Relaxed structures: Cmcm ZrSi2(021) on Fm-3m TaN(100)

3 cells of ZrSi2(021) on 10 of TaN(100), with [11-2] along [010]; the film is strained by +4.4% and +1.1% in the plane and −0.9% along its normal. The learned potential PET-MAD placed the film on the substrate, for up to three pairs of terminations. DFT then relaxed up to 6 Å on each side of the interface, with the rest of the substrate held and the rest of the film rigid, and the same atoms of each slab alone.

The interface (60 N, 48 Si, 60 Ta and 24 Zr atoms), relaxed in r2SCAN+rVV10:
192
Lattice="-6.2063 6.2063 0 -9.3095 -6.2063 0 0 0 38.4" pbc="T T F"
N -9.587 -3.204 6.54
N -6.484 -3.204 6.54
N -12.69 -0.101 6.54
N -9.587 -0.101 6.54
N -6.484 -0.101 6.54
N -3.381 -0.101 6.54
N -0.277 -0.101 6.54
N -9.587 3.003 6.54
N -6.484 3.003 6.54
N -3.381 3.003 6.54
Ta -8.037 -4.759 6.901
Ta -11.14 -1.655 6.901
Ta -8.037 -1.655 6.901
Ta -4.934 -1.656 6.901
Ta -11.14 1.448 6.901
Ta -8.037 1.448 6.901
Ta -4.934 1.448 6.901
Ta -1.831 1.448 6.901
Ta -8.037 4.551 6.901
Ta -4.934 4.551 6.901
Ta -9.547 -3.182 8.826
Ta -6.444 -3.182 8.826
Ta -12.65 -0.079 8.826
Ta -9.547 -0.079 8.826
Ta -6.444 -0.078 8.826
Ta -3.341 -0.078 8.826
Ta -0.238 -0.079 8.826
Ta -9.547 3.025 8.826
Ta -6.444 3.025 8.826
Ta -3.341 3.025 8.826
N -7.995 -4.73 9.077
N -11.098 -1.627 9.077
N -7.995 -1.627 9.077
N -4.892 -1.627 9.077
N -11.098 1.476 9.077
N -7.995 1.476 9.077
N -4.892 1.476 9.077
N -1.789 1.476 9.077
N -7.995 4.58 9.077
N -4.892 4.58 9.077
N -9.61 -3.196 11.081
N -6.507 -3.196 11.081
N -12.714 -0.093 11.081
N -9.61 -0.093 11.081
N -6.507 -0.093 11.081
N -3.404 -0.093 11.081
N -0.301 -0.093 11.081
N -9.61 3.011 11.081
N -6.507 3.011 11.081
N -3.404 3.011 11.081
Ta -8.05 -4.745 11.292
Ta -11.154 -1.641 11.292
Ta -8.05 -1.641 11.292
Ta -4.947 -1.641 11.292
Ta -11.154 1.462 11.292
Ta -8.05 1.462 11.292
Ta -4.947 1.462 11.292
Ta -1.844 1.462 11.292
Ta -8.05 4.565 11.292
Ta -4.947 4.565 11.292
Ta -6.556 -3.353 13.335
Ta -9.748 -3.237 13.262
Ta -3.392 -0.227 13.322
Ta -9.45 -0.146 13.309
Ta -6.657 -0.124 13.337
Ta -0.403 -0.072 13.271
Ta -12.665 0.078 13.317
Ta -6.252 3.007 13.315
Ta -3.478 2.993 13.308
N -5.156 -1.661 13.403
N -10.94 1.471 13.401
N -8.053 1.648 13.352
Ta -9.635 3.187 13.361
N -7.886 4.436 13.435
N -4.892 4.737 13.423
N -8.224 -4.775 13.507
N -11.187 -1.581 13.498
N -4.935 1.267 13.534
N -8.085 -1.844 13.572
N -1.959 1.407 13.608
Ta -8.036 1.324 15.434
N -9.585 -3.318 15.53
N -6.476 -3.063 15.49
Ta -4.808 -1.679 15.533
N -12.708 -0.176 15.529
N -0.278 -0.128 15.528
Ta -11.324 1.451 15.522
N -6.588 3.007 15.53
N -3.293 3.033 15.504
N -9.66 -0.072 15.572
N -6.417 -0.135 15.587
N -3.467 -0.025 15.58
N -9.596 2.906 15.575
Ta -4.947 4.473 15.562
Ta -8.153 4.572 15.575
Ta -7.934 -4.74 15.669
Ta -11.049 -1.692 15.735
Ta -8.106 -1.662 15.809
Ta -1.873 1.38 15.82
Ta -4.941 1.556 15.766
N -8.042 1.55 17.494
N -4.937 -1.806 17.631
N -11.116 1.442 17.622
N -4.949 4.716 17.615
Ta -6.547 -3.398 17.738
Ta -3.477 2.867 17.74
N -7.999 4.455 17.651
N -8.178 -4.805 17.789
Ta -9.728 -3.06 17.833
N -11.39 -1.516 17.772
Ta -6.661 -0.21 17.811
Ta -3.398 -0.225 17.786
Ta -0.443 0.019 17.804
Ta -9.53 -0.012 17.92
Ta -6.337 2.889 17.89
N -4.974 1.182 17.987
N -8.043 -1.791 18.109
N -1.927 1.508 18.162
Ta -9.519 2.952 18.219
Ta -12.824 -0.025 18.403
Si -7.777 1.178 19.719
Si -10.859 -1.285 19.76
Si -4.63 3.399 19.93
Si -6.555 -4.151 20.286
Si -3.544 -1.858 20.287
Si -0.262 -0.074 20.39
Zr -8.103 -1.741 20.59
Zr -5.085 0.449 20.745
Zr -11.205 -3.857 20.759
Zr -10.145 1.427 21.071
Zr -7.081 3.501 21.127
Zr -13.16 -0.604 21.234
Si -8.553 -4.432 21.682
Si -5.504 -2.313 21.689
Si -2.356 -0.29 21.709
Si -7.462 0.654 22.028
Si -10.475 -1.446 22.095
Si -4.313 2.687 22.118
Si -11.649 0.484 23.1
Si -8.646 2.524 23.064
Si -5.524 4.583 23.101
Si -10.586 -4.74 23.413
Si -7.498 -2.663 23.361
Si -4.406 -0.592 23.373
Zr -12.098 -2.4 24.089
Zr -8.993 -0.317 24.076
Zr -5.924 1.735 24.067
Zr -14.157 0.828 24.334
Zr -11.071 2.911 24.319
Zr -7.968 4.955 24.328
Si -9.477 -3.031 25.018
Si -6.374 -0.962 25.018
Si -3.271 1.107 25.018
Si -11.432 -0.007 25.365
Si -8.329 2.062 25.365
Si -5.226 4.131 25.365
Si -12.639 1.895 26.314
Si -9.536 3.964 26.314
Si -6.433 6.032 26.314
Si -11.493 -3.359 26.663
Si -8.39 -1.291 26.663
Si -5.287 0.778 26.663
Zr -13.005 -1.006 27.33
Zr -9.902 1.063 27.33
Zr -6.799 3.131 27.33
Zr -8.854 -4.006 27.577
Zr -5.751 -1.937 27.577
Zr -2.648 0.132 27.577
Si -10.365 -1.658 28.228
Si -7.262 0.411 28.228
Si -4.159 2.479 28.228
Si -12.31 1.357 28.65
Si -9.207 3.426 28.65
Si -6.103 5.495 28.65
Si -10.403 -5.035 29.581
Si -7.3 -2.966 29.581
Si -4.197 -0.897 29.581
Si -12.415 -1.937 29.986
Si -9.312 0.132 29.986
Si -6.209 2.2 29.986
Zr -13.948 0.459 30.656
Zr -10.845 2.528 30.656
Zr -7.741 4.597 30.656
Zr -9.756 -2.604 30.802
Zr -6.653 -0.535 30.802
Zr -3.55 1.534 30.802
Si -11.248 -0.324 31.419
Si -8.145 1.745 31.419
Si -5.042 3.813 31.419
Si -10.303 -5.188 31.883
Si -7.2 -3.119 31.883
Si -4.097 -1.05 31.883

The slab of Fm-3m TaN(100) alone (60 N and 60 Ta atoms), relaxed in r2SCAN+rVV10:
120
Lattice="-6.2063 6.2063 0 -9.3095 -6.2063 0 0 0 25.6" pbc="T T F"
N -9.587 -3.204 7.036
N -6.484 -3.204 7.036
N -12.69 -0.101 7.036
N -9.587 -0.101 7.036
N -6.484 -0.101 7.036
N -3.381 -0.101 7.036
N -0.277 -0.101 7.036
N -9.587 3.003 7.036
N -6.484 3.003 7.036
N -3.381 3.003 7.036
Ta -8.037 -4.759 7.397
Ta -11.14 -1.655 7.397
Ta -8.037 -1.655 7.397
Ta -4.934 -1.656 7.397
Ta -11.14 1.448 7.397
Ta -8.037 1.448 7.397
Ta -4.934 1.448 7.397
Ta -1.831 1.448 7.397
Ta -8.037 4.551 7.397
Ta -4.934 4.551 7.397
Ta -9.547 -3.182 9.322
Ta -6.444 -3.182 9.322
Ta -12.65 -0.079 9.322
Ta -9.547 -0.079 9.322
Ta -6.444 -0.078 9.322
Ta -3.341 -0.078 9.322
Ta -0.238 -0.079 9.322
Ta -9.547 3.025 9.322
Ta -6.444 3.025 9.322
Ta -3.341 3.025 9.322
N -7.995 -4.73 9.574
N -11.098 -1.627 9.574
N -7.995 -1.627 9.574
N -4.892 -1.627 9.574
N -11.098 1.476 9.574
N -7.995 1.476 9.574
N -4.892 1.476 9.574
N -1.789 1.476 9.574
N -7.995 4.58 9.574
N -4.892 4.58 9.574
N -9.61 -3.196 11.577
N -6.507 -3.196 11.577
N -12.714 -0.093 11.577
N -9.61 -0.093 11.577
N -6.507 -0.093 11.577
N -3.404 -0.093 11.577
N -0.301 -0.093 11.577
N -9.61 3.011 11.577
N -6.507 3.011 11.577
N -3.404 3.011 11.577
Ta -8.05 -4.745 11.788
Ta -11.154 -1.641 11.788
Ta -8.05 -1.641 11.788
Ta -4.947 -1.641 11.788
Ta -11.154 1.462 11.788
Ta -8.05 1.462 11.788
Ta -4.947 1.462 11.788
Ta -1.844 1.462 11.788
Ta -8.05 4.565 11.788
Ta -4.947 4.565 11.788
Ta -3.053 2.875 13.749
Ta -6.156 5.977 13.749
Ta -9.262 -3.323 13.751
Ta -6.154 -3.332 13.75
Ta -12.365 -0.22 13.751
Ta -9.257 -0.229 13.75
Ta -6.16 -0.225 13.75
Ta -3.052 -0.224 13.751
Ta -9.263 2.879 13.75
Ta -6.155 2.879 13.751
N -7.725 -4.872 14.039
N -10.828 -1.769 14.039
N -7.72 -1.771 14.042
N -4.619 -1.77 14.038
N -10.823 1.332 14.042
N -7.722 1.333 14.038
N -4.622 1.333 14.04
N -1.515 1.332 14.04
N -7.725 4.436 14.04
N -4.618 4.436 14.041
N -9.352 -3.274 16.025
N -6.234 -3.287 16.023
N -12.456 -0.171 16.025
N -9.337 -0.184 16.023
N -6.241 -0.172 16.025
N -3.143 -0.177 16.023
N -9.345 2.931 16.025
N -6.246 2.926 16.023
N -3.134 2.925 16.022
N -6.237 6.029 16.023
Ta -7.804 -4.831 16.241
Ta -10.907 -1.728 16.242
Ta -7.787 -1.742 16.245
Ta -4.698 -1.733 16.243
Ta -10.891 1.36 16.244
Ta -7.801 1.37 16.243
Ta -4.692 1.372 16.243
Ta -1.591 1.361 16.242
Ta -7.795 4.475 16.244
Ta -4.694 4.464 16.243
Ta -9.243 -3.39 18.163
Ta -6.145 -3.391 18.164
Ta -12.347 -0.287 18.163
Ta -9.249 -0.288 18.164
Ta -6.147 -0.291 18.164
Ta -3.04 -0.289 18.163
Ta -9.25 2.813 18.164
Ta -6.142 2.814 18.163
Ta -3.04 2.818 18.163
Ta -6.144 5.92 18.163
N -7.706 -4.935 18.559
N -10.809 -1.832 18.56
N -7.709 -1.829 18.57
N -4.603 -1.83 18.561
N -10.812 1.274 18.57
N -7.707 1.273 18.56
N -4.606 1.272 18.561
N -1.501 1.276 18.563
N -7.709 4.375 18.562
N -4.604 4.379 18.564

The strained slab of Cmcm ZrSi2(021) alone (48 Si and 24 Zr atoms), relaxed in r2SCAN+rVV10:
72
Lattice="-6.2063 6.2063 0 -9.3095 -6.2063 0 0 0 25.6" pbc="T T F"
Si -10.594 -0.969 6.745
Si -7.49 1.1 6.745
Si -4.387 3.168 6.745
Si -9.642 -5.853 7.167
Si -6.539 -3.785 7.167
Si -3.436 -1.716 7.167
Zr -11.149 -3.554 7.852
Zr -8.046 -1.486 7.852
Zr -4.943 0.583 7.852
Zr -13.126 -0.439 7.997
Zr -10.022 1.629 7.997
Zr -6.919 3.698 7.997
Si -8.471 -4.225 8.628
Si -5.367 -2.156 8.628
Si -2.264 -0.087 8.628
Si -10.508 -1.086 9.044
Si -7.405 0.983 9.044
Si -4.302 3.052 9.044
Si -11.689 0.772 9.983
Si -8.586 2.84 9.983
Si -5.483 4.909 9.983
Si -10.516 -4.517 10.393
Si -7.413 -2.448 10.393
Si -4.31 -0.38 10.393
Zr -12.038 -2.164 11.048
Zr -8.935 -0.095 11.048
Zr -5.832 1.974 11.048
Zr -7.879 -5.162 11.318
Zr -4.776 -3.094 11.318
Zr -1.673 -1.025 11.318
Si -9.399 -2.807 11.98
Si -6.296 -0.738 11.98
Si -3.193 1.331 11.98
Si -11.354 0.217 12.326
Si -8.251 2.286 12.326
Si -5.148 4.355 12.326
Si -6.355 -4.088 13.275
Si -3.252 -2.019 13.275
Si -0.149 0.05 13.275
Si -11.415 -3.135 13.625
Si -8.312 -1.067 13.625
Si -5.209 1.002 13.625
Zr -12.928 -0.782 14.292
Zr -9.825 1.286 14.292
Zr -6.722 3.355 14.292
Zr -8.776 -3.782 14.539
Zr -5.673 -1.713 14.539
Zr -2.57 0.356 14.539
Si -10.288 -1.434 15.189
Si -7.184 0.635 15.189
Si -4.081 2.704 15.189
Si -12.232 1.581 15.612
Si -9.129 3.65 15.612
Si -6.026 5.719 15.612
Si -10.326 -4.811 16.543
Si -7.223 -2.742 16.543
Si -4.12 -0.673 16.543
Si -12.337 -1.713 16.948
Si -9.234 0.356 16.948
Si -6.131 2.424 16.948
Zr -13.87 0.683 17.618
Zr -10.767 2.752 17.618
Zr -7.664 4.821 17.618
Zr -9.678 -2.38 17.764
Zr -6.575 -0.311 17.764
Zr -3.472 1.758 17.764
Si -11.171 -0.1 18.38
Si -8.067 1.969 18.38
Si -4.964 4.037 18.38
Si -10.225 -4.964 18.845
Si -7.122 -2.895 18.845
Si -4.019 -0.826 18.845
